Relaxed surfaces of CuNbF8 (P-1)

Miller indices refer to the conventional cell with roughly a = 5.0 Å, b = 4.9 Å, c = 11.0 Å, alpha = 90.4°, beta = 106.0°, gamma = 89.7°. A slab's termination, or an adsorbate's site, needn't be the most stable one. Unless it was free, the lattice is the bulk crystal's, which may come from another functional.

A (001) slab (2 Cu, 16 F and 2 Nb atoms), relaxed in r2SCAN+rVV10:
20
Lattice="4.9624 0 0 0.0439 5.0152 0 0 0 23.8633" pbc="T T F"
F 2.949 0.005 7.393
F 4.549 2.717 7.378
Nb 3.774 3.863 8.58
F 2.261 2.817 8.878
F 0.341 4.885 8.876
F 3.02 0.018 10.13
F 4.49 2.71 10.132
F 0.927 0.941 11.468
F 1.601 3.44 11.589
Cu 2.481 0 11.932
Cu 0.022 2.508 11.932
F 3.405 1.575 12.274
F 4.08 4.075 12.395
F 0.516 2.305 13.732
F 1.986 4.997 13.733
F 4.665 0.13 14.988
F 2.746 2.198 14.985
Nb 1.233 1.152 15.283
F 0.457 2.298 16.486
F 2.057 5.011 16.471

A (001) slab (4 Cu, 32 F and 4 Nb atoms), relaxed in r2SCAN+rVV10 with the first 26 atoms held:
40
Lattice="4.9624 0 0 0.0439 5.0152 0 0 0 34.4246" pbc="T T F"
F 0.928 0.942 11.467
F 1.6 3.441 11.589
Cu 2.481 0 11.932
Cu 0.022 2.508 11.932
F 3.406 1.574 12.274
F 4.079 4.074 12.396
F 0.516 2.307 13.731
F 1.988 4.998 13.732
F 4.67 0.131 14.971
F 2.74 2.201 14.974
Nb 1.232 1.154 15.281
F 0.435 2.301 16.473
F 2.076 5.009 16.458
F 2.917 2.29 17.966
F 4.557 4.997 17.951
Nb 3.717 1.13 19.144
F 2.209 0.082 19.45
F 0.279 2.153 19.453
F 3.005 2.3 20.692
F 4.477 4.992 20.694
F 0.914 3.225 22.029
F 1.543 0.709 22.15
Cu 2.468 2.283 22.493
Cu 4.971 4.791 22.493
F 3.393 3.857 22.836
F 4.021 1.342 22.957
F 2.949 0.005 7.393
F 4.549 2.717 7.378
Nb 3.774 3.863 8.58
F 2.261 2.817 8.878
F 0.341 4.885 8.876
F 3.02 0.018 10.13
F 4.49 2.71 10.132
F 1.929 2.265 24.294
F 0.502 4.588 24.293
F 4.652 2.413 25.549
F 2.732 4.481 25.547
Nb 1.219 3.436 25.844
F 2 2.279 27.032
F 0.444 4.581 27.047
